Relaxed structures: P63/mcm Zr5Ge3(10-10) on P6/mmm LaCu2(10-11)

2 cells of Zr5Ge3(10-10) on 4 of LaCu2(10-11), with [0001] along [11-2-3]; the film is strained by +3.7% and −2.1% in the plane and +0.0% along its normal. The learned potential PET-MAD placed the film on the substrate, for up to three pairs of terminations. DFT then relaxed up to 6 Å on each side of the interface, with the rest of the substrate held and the rest of the film rigid, and the same atoms of each slab alone.

The interface (40 Cu, 24 Ge, 20 La and 40 Zr atoms), relaxed in r2SCAN+rVV10:
124
Lattice="-2.1417 5.3449 0 -14.9916 -5.3449 0 0 0 38.4" pbc="T T F"
Cu -12.857 -3.041 6.713
Cu -8.574 -3.041 6.713
Cu -6.432 2.304 6.713
Cu -2.149 2.304 6.713
La -14.997 -5.213 6.836
La -12.855 0.132 6.836
La -8.572 0.132 6.836
La -4.289 0.132 6.836
Cu -14.999 -2.09 7.333
Cu -10.716 -2.09 7.333
Cu -6.432 -2.09 7.333
Cu -4.291 3.255 7.333
Cu -14.99 -0.136 8.919
Cu -10.707 -0.136 8.919
Cu -6.423 -0.136 8.919
Cu -2.14 -0.136 8.919
La -12.85 -2.408 9.552
La -8.567 -2.408 9.552
La -6.425 2.937 9.552
La -2.142 2.937 9.552
Cu -14.99 -4.62 9.851
Cu -12.848 0.725 9.851
Cu -8.565 0.725 9.851
Cu -4.282 0.725 9.851
Cu -14.992 -2.906 11.675
Cu -10.708 -2.906 11.675
Cu -8.567 2.439 11.675
Cu -4.283 2.439 11.675
La -14.992 0.196 12.12
La -10.708 0.196 12.12
La -6.425 0.196 12.12
La -2.142 0.196 12.12
Cu -12.85 -2.047 12.565
Cu -8.567 -2.047 12.565
Cu -6.425 3.297 12.565
Cu -2.142 3.297 12.565
Cu -12.836 -0.185 14.19
Cu -4.283 -0.283 14.319
Cu -8.574 -0.191 14.273
Cu -2.117 5.061 14.257
La -4.283 2.749 14.718
La -14.984 -2.57 14.76
La -8.565 2.927 14.822
La -10.727 -2.401 14.879
Cu -14.948 0.73 15.079
Cu -10.714 0.803 15.092
Cu -6.459 0.694 15.254
Cu -2.088 0.418 15.359
Cu -8.715 -2.913 17.112
La -12.846 0.023 17.098
La -16.666 -0.223 17.203
Cu -2.253 2.087 17.215
Cu -12.913 -3.131 17.267
Cu -4.204 3.919 17.335
La -4.37 0.17 17.392
La -8.68 0.437 17.358
Cu -6.307 2.418 17.486
Cu -6.518 -1.771 17.8
Cu -15.11 -2.46 18.008
Cu -10.886 -2.288 18.291
Zr -1.032 0.858 19.642
Zr -3.984 2.807 19.64
Zr -8.389 -2.064 19.675
Zr -11.398 0.089 19.732
Zr -7.211 3.058 20.049
Zr -13.555 -2.201 20.054
Zr -14.708 0.459 20.091
Zr -6.2 0.377 20.174
Ge -1.508 3.707 20.342
Ge -3.421 -0.054 20.45
Ge -8.958 0.885 20.505
Ge -10.812 -2.809 20.643
Ge -14.578 -4.032 22.061
Ge -7.052 -1.455 22.104
Ge -12.749 -0.42 22.115
Ge -5.261 2.271 22.096
Zr -2.424 1.807 22.422
Zr -3.51 4.473 22.419
Zr -9.888 -0.922 22.503
Zr -10.957 1.738 22.485
Zr -15.205 -1.21 22.947
Zr -12.164 -3.269 23.049
Zr -4.658 -0.57 23.021
Zr -7.654 1.412 23.025
Zr -15.004 -4.206 24.788
Ge -10.182 -2.56 24.788
Zr -7.508 -1.533 24.788
Zr -12.298 -0.27 24.789
Ge -2.687 0.112 24.788
Ge -9.628 0.757 24.788
Zr -4.802 2.402 24.789
Ge -2.132 3.43 24.788
Zr -12.156 -3.251 26.558
Zr -15.146 -1.224 26.556
Zr -4.66 -0.579 26.558
Zr -7.65 1.448 26.556
Zr -9.902 -0.903 27.097
Zr -10.972 1.772 27.117
Zr -2.406 1.77 27.097
Zr -3.476 4.444 27.117
Ge -14.583 -4.083 27.507
Ge -7.087 -1.411 27.507
Ge -12.717 -0.395 27.507
Ge -5.221 2.277 27.507
Ge -10.832 -2.744 29.061
Ge -3.336 -0.072 29.061
Ge -8.973 0.933 29.062
Ge -1.477 3.606 29.062
Zr -13.649 -2.241 29.428
Zr -14.723 0.432 29.401
Zr -6.153 0.432 29.428
Zr -7.227 3.105 29.401
Zr -8.439 -1.907 30.018
Zr -11.371 0.101 30.018
Zr -0.943 0.766 30.018
Zr -3.875 2.773 30.018
Ge -14.002 -3.911 31.739
Zr -11.413 -2.968 31.687
Zr -15.901 -1.503 31.688
Ge -6.506 -1.239 31.739
Ge -13.303 -0.57 31.739
Zr -3.917 -0.295 31.687
Zr -8.405 1.17 31.688
Ge -5.807 2.102 31.739

The strained slab of P63/mcm Zr5Ge3(10-10) alone (24 Ge and 40 Zr atoms), relaxed in r2SCAN+rVV10:
64
Lattice="-2.1417 5.3449 0 -14.9916 -5.3449 0 0 0 25.6" pbc="T T F"
Zr -8.262 -1.835 6.824
Zr -11.528 0.122 6.825
Zr -0.766 0.837 6.824
Zr -4.032 2.794 6.825
Ge -10.801 -2.698 7.218
Ge -3.305 -0.026 7.218
Ge -8.989 0.985 7.219
Ge -1.493 3.658 7.218
Zr -13.643 -2.192 7.253
Zr -14.713 0.479 7.289
Zr -6.147 0.48 7.253
Zr -7.217 3.152 7.289
Ge -14.54 -4 9.212
Ge -7.045 -1.327 9.212
Ge -12.745 -0.387 9.213
Ge -5.249 2.286 9.213
Zr -9.895 -0.857 9.459
Zr -10.966 1.815 9.466
Zr -2.399 1.815 9.459
Zr -3.47 4.488 9.466
Zr -12.065 -3.201 10.001
Zr -15.221 -1.186 10.001
Zr -4.569 -0.528 10.001
Zr -7.725 1.487 10.001
Zr -14.994 -4.161 11.847
Ge -10.172 -2.516 11.847
Zr -7.499 -1.489 11.847
Zr -12.288 -0.226 11.848
Ge -2.677 0.157 11.847
Ge -9.618 0.801 11.847
Zr -4.792 2.447 11.848
Ge -2.123 3.474 11.847
Zr -12.146 -3.207 13.617
Zr -15.136 -1.18 13.614
Zr -4.65 -0.534 13.617
Zr -7.64 1.493 13.614
Zr -9.892 -0.858 14.156
Zr -10.961 1.816 14.176
Zr -2.396 1.814 14.156
Zr -3.466 4.488 14.176
Ge -14.573 -4.039 14.566
Ge -7.077 -1.367 14.566
Ge -12.707 -0.351 14.566
Ge -5.211 2.322 14.566
Ge -10.822 -2.7 16.12
Ge -3.326 -0.028 16.12
Ge -8.963 0.978 16.121
Ge -1.467 3.65 16.121
Zr -13.639 -2.196 16.487
Zr -14.713 0.476 16.46
Zr -6.143 0.476 16.487
Zr -7.217 3.149 16.46
Zr -8.429 -1.862 17.077
Zr -11.361 0.145 17.077
Zr -0.933 0.81 17.077
Zr -3.865 2.817 17.077
Zr -11.403 -2.923 18.746
Zr -15.891 -1.459 18.747
Zr -3.908 -0.251 18.746
Zr -8.395 1.214 18.747
Ge -13.992 -3.867 18.797
Ge -6.496 -1.194 18.797
Ge -13.293 -0.526 18.798
Ge -5.797 2.147 18.798

The interface (40 Cu, 24 Ge, 20 La and 40 Zr atoms), relaxed in r2SCAN+rVV10:
124
Lattice="-2.1417 5.3449 0 -14.9916 -5.3449 0 0 0 38.4" pbc="T T F"
Cu -12.857 -3.041 6.601
Cu -8.574 -3.041 6.601
Cu -6.432 2.304 6.601
Cu -2.149 2.304 6.601
La -14.997 -5.213 6.723
La -12.855 0.132 6.723
La -8.572 0.132 6.723
La -4.289 0.132 6.723
Cu -14.999 -2.09 7.22
Cu -10.716 -2.09 7.22
Cu -6.432 -2.09 7.22
Cu -4.291 3.255 7.22
Cu -14.99 -0.136 8.806
Cu -10.707 -0.136 8.806
Cu -6.423 -0.136 8.806
Cu -2.14 -0.136 8.806
La -12.85 -2.408 9.439
La -8.567 -2.408 9.439
La -6.425 2.937 9.439
La -2.142 2.937 9.439
Cu -14.99 -4.62 9.739
Cu -12.848 0.725 9.739
Cu -8.565 0.725 9.739
Cu -4.282 0.725 9.739
Cu -14.992 -2.906 11.562
Cu -10.708 -2.906 11.562
Cu -8.567 2.439 11.562
Cu -4.283 2.439 11.562
La -14.992 0.196 12.007
La -10.708 0.196 12.007
La -6.425 0.196 12.007
La -2.142 0.196 12.007
Cu -12.85 -2.047 12.452
Cu -8.567 -2.047 12.452
Cu -6.425 3.297 12.452
Cu -2.142 3.297 12.452
Cu -2.134 5.125 14.042
Cu -12.837 -0.166 14.097
Cu -8.561 -0.224 14.13
Cu -4.251 -0.212 14.151
La -14.919 -2.536 14.628
La -8.498 2.875 14.64
La -10.747 -2.422 14.713
La -4.335 2.794 14.701
Cu -10.698 0.848 14.951
Cu -2.121 0.784 15.059
Cu -14.964 0.607 15.19
Cu -6.41 0.581 15.197
La -2.234 4.868 16.843
Cu -8.558 -2.976 17.048
La -8.779 -0.042 17.052
La -12.646 0.082 17.099
La -4.092 -0.115 17.194
Cu -6.469 1.983 17.324
Cu -14.659 -2.114 17.572
Cu -6.332 -2.034 17.6
Cu -12.921 -3.794 17.72
Cu -1.877 2.053 17.719
Cu -10.907 -2.286 18.059
Cu -4.306 2.927 18.051
Ge -11.201 2.097 19.443
Ge -12.98 -1.615 19.536
Ge -1.634 -0.44 19.473
Ge -5.575 1.25 19.533
Zr -14.842 -3.688 19.843
Zr -15.82 -0.955 19.821
Zr -8.379 1.751 19.841
Zr -7.307 -0.948 19.902
Zr -3.087 1.978 20.333
Zr -11.49 -3.996 20.449
Zr -10.588 -0.642 20.357
Zr -3.995 -1.327 20.497
Ge -13.485 -4.678 22.176
Zr -8.674 -3.028 22.163
Ge -6.009 -1.987 22.194
Zr -13.518 -1.606 22.194
Zr -1.165 -0.373 22.178
Ge -8.685 0.063 22.173
Zr -6.024 1.117 22.198
Ge -1.202 2.723 22.156
Zr -10.675 -0.649 23.929
Zr -3.172 2.012 23.932
Zr -11.535 -3.952 23.955
Zr -4.036 -1.281 23.954
Zr -14.848 -3.645 24.503
Zr -15.92 -0.975 24.483
Zr -7.352 -0.973 24.503
Zr -8.424 1.698 24.483
Ge -9.104 -3.142 24.891
Ge -13.1 -1.475 24.891
Ge -1.609 -0.469 24.891
Ge -5.604 1.198 24.891
Ge -12.852 -4.478 26.437
Ge -5.356 -1.805 26.437
Ge -9.353 -0.139 26.437
Ge -1.857 2.533 26.437
Zr -11.101 -2.309 26.823
Zr -12.173 0.363 26.844
Zr -3.605 0.364 26.823
Zr -4.677 3.035 26.844
Zr -7.778 -2.622 27.384
Zr -14.427 -2.002 27.386
Zr -0.283 0.05 27.384
Zr -6.931 0.67 27.386
Zr -12.451 -4.377 29.127
Zr -4.956 -1.705 29.127
Zr -9.758 -0.246 29.126
Zr -2.262 2.426 29.126
Ge -9.732 -3.319 29.173
Ge -12.477 -1.303 29.173
Ge -2.237 -0.647 29.173
Ge -4.981 1.369 29.173
Zr -7.77 -2.621 30.968
Zr -14.444 -1.993 30.966
Zr -0.274 0.051 30.968
Zr -6.949 0.679 30.966
Zr -11.105 -2.31 31.459
Zr -12.181 0.36 31.463
Zr -3.609 0.362 31.459
Zr -4.685 3.033 31.463
Ge -12.81 -4.51 31.853
Ge -5.315 -1.838 31.853
Ge -9.403 -0.109 31.854
Ge -1.908 2.563 31.854

The strained slab of P63/mcm Zr5Ge3(10-10) alone (24 Ge and 40 Zr atoms), relaxed in r2SCAN+rVV10:
64
Lattice="-2.1417 5.3449 0 -14.9916 -5.3449 0 0 0 25.6" pbc="T T F"
Ge -9.046 -3.11 6.6
Ge -13.121 -1.432 6.6
Ge -1.55 -0.438 6.6
Ge -5.626 1.24 6.6
Zr -14.832 -3.607 7.042
Zr -15.902 -0.934 7.021
Zr -7.336 -0.934 7.042
Zr -8.406 1.738 7.021
Zr -11.503 -3.931 7.457
Zr -4.008 -1.258 7.457
Zr -10.664 -0.61 7.457
Zr -3.168 2.062 7.457
Ge -13.44 -4.612 9.3
Zr -8.646 -2.983 9.332
Ge -5.944 -1.94 9.3
Zr -13.521 -1.558 9.332
Zr -1.151 -0.31 9.332
Ge -8.727 0.071 9.3
Zr -6.025 1.114 9.332
Ge -1.231 2.743 9.3
Zr -11.508 -3.924 11.1
Zr -4.012 -1.252 11.1
Zr -10.661 -0.615 11.1
Zr -3.165 2.057 11.1
Zr -14.83 -3.606 11.64
Zr -15.902 -0.935 11.62
Zr -7.334 -0.933 11.64
Zr -8.406 1.737 11.62
Ge -9.087 -3.102 12.028
Ge -13.083 -1.435 12.028
Ge -1.591 -0.43 12.028
Ge -5.587 1.237 12.028
Ge -12.835 -4.438 13.574
Ge -5.339 -1.766 13.574
Ge -9.336 -0.099 13.574
Ge -1.84 2.573 13.574
Zr -11.084 -2.269 13.96
Zr -12.155 0.402 13.981
Zr -3.588 0.403 13.96
Zr -4.66 3.075 13.981
Zr -7.761 -2.583 14.521
Zr -14.41 -1.963 14.523
Zr -0.265 0.09 14.521
Zr -6.914 0.71 14.523
Zr -12.434 -4.338 16.264
Ge -9.715 -3.28 16.31
Zr -4.938 -1.665 16.264
Ge -12.459 -1.264 16.31
Ge -2.219 -0.607 16.31
Zr -9.741 -0.207 16.263
Ge -4.963 1.409 16.31
Zr -2.245 2.466 16.263
Zr -7.753 -2.582 18.105
Zr -14.427 -1.954 18.103
Zr -0.257 0.091 18.105
Zr -6.931 0.719 18.103
Zr -11.087 -2.27 18.596
Zr -12.163 0.4 18.6
Zr -3.591 0.402 18.596
Zr -4.668 3.072 18.6
Ge -12.793 -4.471 18.99
Ge -5.297 -1.798 18.99
Ge -9.386 -0.069 18.991
Ge -1.89 2.603 18.991

The interface (40 Cu, 24 Ge, 20 La and 40 Zr atoms), relaxed in r2SCAN+rVV10:
124
Lattice="-2.1417 5.3449 0 -14.9916 -5.3449 0 0 0 38.4" pbc="T T F"
Cu -12.857 -3.041 6.784
Cu -8.574 -3.041 6.784
Cu -6.432 2.304 6.784
Cu -2.149 2.304 6.784
La -14.997 -5.213 6.906
La -12.855 0.132 6.906
La -8.572 0.132 6.906
La -4.289 0.132 6.906
Cu -14.999 -2.09 7.403
Cu -10.716 -2.09 7.403
Cu -6.432 -2.09 7.403
Cu -4.291 3.255 7.403
Cu -14.99 -0.136 8.989
Cu -10.707 -0.136 8.989
Cu -6.423 -0.136 8.989
Cu -2.14 -0.136 8.989
La -12.85 -2.408 9.622
La -8.567 -2.408 9.622
La -6.425 2.937 9.622
La -2.142 2.937 9.622
Cu -14.99 -4.62 9.922
Cu -12.848 0.725 9.922
Cu -8.565 0.725 9.922
Cu -4.282 0.725 9.922
Cu -14.992 -2.906 11.745
Cu -10.708 -2.906 11.745
Cu -8.567 2.439 11.745
Cu -4.283 2.439 11.745
La -14.992 0.196 12.19
La -10.708 0.196 12.19
La -6.425 0.196 12.19
La -2.142 0.196 12.19
Cu -12.85 -2.047 12.635
Cu -8.567 -2.047 12.635
Cu -6.425 3.297 12.635
Cu -2.142 3.297 12.635
Cu -2.192 5.184 14.223
Cu -8.521 -0.227 14.301
Cu -4.253 -0.351 14.446
Cu -12.892 -0.213 14.365
La -10.739 -2.422 14.831
La -8.5 2.829 14.807
La -15.082 -2.374 14.875
La -4.306 2.708 14.995
Cu -12.845 -4.473 15.098
Cu -10.787 0.784 15.105
Cu -2.171 0.671 15.274
Cu -6.324 0.359 15.613
Cu -12.83 -2.747 17.02
La -14.842 -5.016 17.064
Cu -8.716 -2.956 17.074
La -8.799 0.215 17.138
Cu -2.414 2.379 17.303
Cu -6.494 1.955 17.448
La -13.001 0.255 17.481
La -3.72 -0.464 17.63
Cu -6.654 -1.788 17.808
Cu -15.218 -2.081 18.031
Cu -10.599 -2.137 18.616
Cu -4.505 2.222 18.777
Ge -0.915 1.535 19.65
Ge -7.75 2.387 19.61
Zr -13.13 -2.712 19.7
Ge -8.442 -1.09 19.71
Ge -15.158 -0.291 19.672
Zr -10.502 1.395 19.726
Zr -2.776 3.888 19.716
Zr -5.889 0.112 19.756
Zr -2.891 0.983 21.382
Zr -5.836 3.061 21.409
Zr -10.376 -1.654 21.462
Zr -13.296 0.348 21.474
Zr -15.569 -2.039 21.928
Zr -8.106 0.693 21.926
Zr -14.482 -4.703 21.999
Zr -7.02 -1.987 21.981
Ge -12.771 -2.508 22.402
Ge -5.288 0.187 22.405
Ge -10.905 1.193 22.41
Ge -3.402 3.839 22.376
Ge -9.011 -1.166 23.927
Ge -14.653 -0.185 23.93
Ge -1.525 1.496 23.906
Ge -7.158 2.506 23.916
Zr -10.774 -3.341 24.322
Zr -11.832 -0.663 24.34
Zr -3.272 -0.665 24.299
Zr -4.339 2.012 24.327
Zr -14.09 -3.017 24.869
Zr -6.594 -0.345 24.869
Zr -9.583 1.681 24.868
Zr -2.088 4.354 24.868
Ge -12.116 -2.322 26.639
Zr -9.442 -1.296 26.64
Zr -14.232 -0.032 26.641
Ge -4.62 0.35 26.639
Ge -11.562 0.995 26.64
Zr -1.946 1.377 26.64
Zr -6.736 2.64 26.641
Ge -4.066 3.667 26.64
Zr -14.075 -3.014 28.383
Zr -6.579 -0.341 28.383
Zr -9.6 1.688 28.382
Zr -2.105 4.36 28.382
Zr -10.766 -3.336 29.013
Zr -11.836 -0.665 28.989
Zr -3.27 -0.664 29.013
Zr -4.34 2.007 28.989
Ge -8.98 -1.152 29.308
Ge -14.693 -0.175 29.306
Ge -1.484 1.52 29.308
Ge -7.197 2.497 29.306
Ge -12.774 -2.504 31.013
Ge -5.278 0.168 31.013
Ge -10.896 1.18 31.014
Ge -3.4 3.852 31.014
Zr -14.517 -4.669 31.266
Zr -15.583 -1.998 31.281
Zr -7.021 -1.997 31.266
Zr -8.087 0.675 31.281
Zr -10.275 -1.665 31.683
Zr -13.398 0.341 31.679
Zr -2.779 1.007 31.683
Zr -5.902 3.013 31.679

The strained slab of P63/mcm Zr5Ge3(10-10) alone (24 Ge and 40 Zr atoms), relaxed in r2SCAN+rVV10:
64
Lattice="-2.1417 5.3449 0 -14.9916 -5.3449 0 0 0 25.6" pbc="T T F"
Ge -8.389 -0.957 6.779
Ge -15.293 -0.319 6.779
Ge -0.893 1.716 6.779
Ge -7.798 2.354 6.779
Zr -13.297 -2.698 6.863
Zr -5.801 -0.026 6.862
Zr -10.387 1.423 6.862
Zr -2.891 4.096 6.862
Zr -10.348 -1.637 8.515
Zr -13.334 0.361 8.515
Zr -2.852 1.035 8.515
Zr -5.838 3.034 8.515
Zr -14.518 -4.646 9.128
Zr -15.59 -1.974 9.095
Zr -7.022 -1.974 9.128
Zr -8.094 0.699 9.095
Ge -12.759 -2.474 9.484
Ge -5.263 0.199 9.484
Ge -10.925 1.2 9.484
Ge -3.429 3.873 9.484
Ge -9.027 -1.14 11.045
Ge -14.656 -0.134 11.045
Ge -1.531 1.532 11.045
Ge -7.16 2.538 11.045
Zr -10.771 -3.31 11.429
Zr -11.841 -0.637 11.443
Zr -3.275 -0.637 11.428
Zr -4.346 2.035 11.443
Zr -14.094 -2.989 11.986
Zr -6.598 -0.316 11.986
Zr -9.587 1.71 11.984
Zr -2.092 4.383 11.984
Ge -12.12 -2.293 13.755
Zr -9.446 -1.267 13.756
Zr -14.236 -0.004 13.757
Ge -4.624 0.379 13.755
Ge -11.566 1.024 13.756
Zr -1.95 1.406 13.756
Zr -6.74 2.669 13.757
Ge -4.07 3.696 13.756
Zr -14.079 -2.985 15.499
Zr -6.583 -0.312 15.499
Zr -9.604 1.717 15.498
Zr -2.109 4.389 15.498
Zr -10.77 -3.307 16.129
Zr -11.84 -0.636 16.105
Zr -3.274 -0.635 16.129
Zr -4.344 2.036 16.105
Ge -8.984 -1.124 16.424
Ge -14.697 -0.147 16.423
Ge -1.488 1.549 16.424
Ge -7.201 2.526 16.423
Ge -12.778 -2.475 18.129
Ge -5.282 0.197 18.129
Ge -10.9 1.208 18.131
Ge -3.404 3.881 18.131
Zr -14.521 -4.641 18.382
Zr -15.587 -1.969 18.397
Zr -7.025 -1.968 18.382
Zr -8.091 0.703 18.397
Zr -10.279 -1.636 18.799
Zr -13.402 0.37 18.795
Zr -2.783 1.036 18.799
Zr -5.906 3.042 18.795
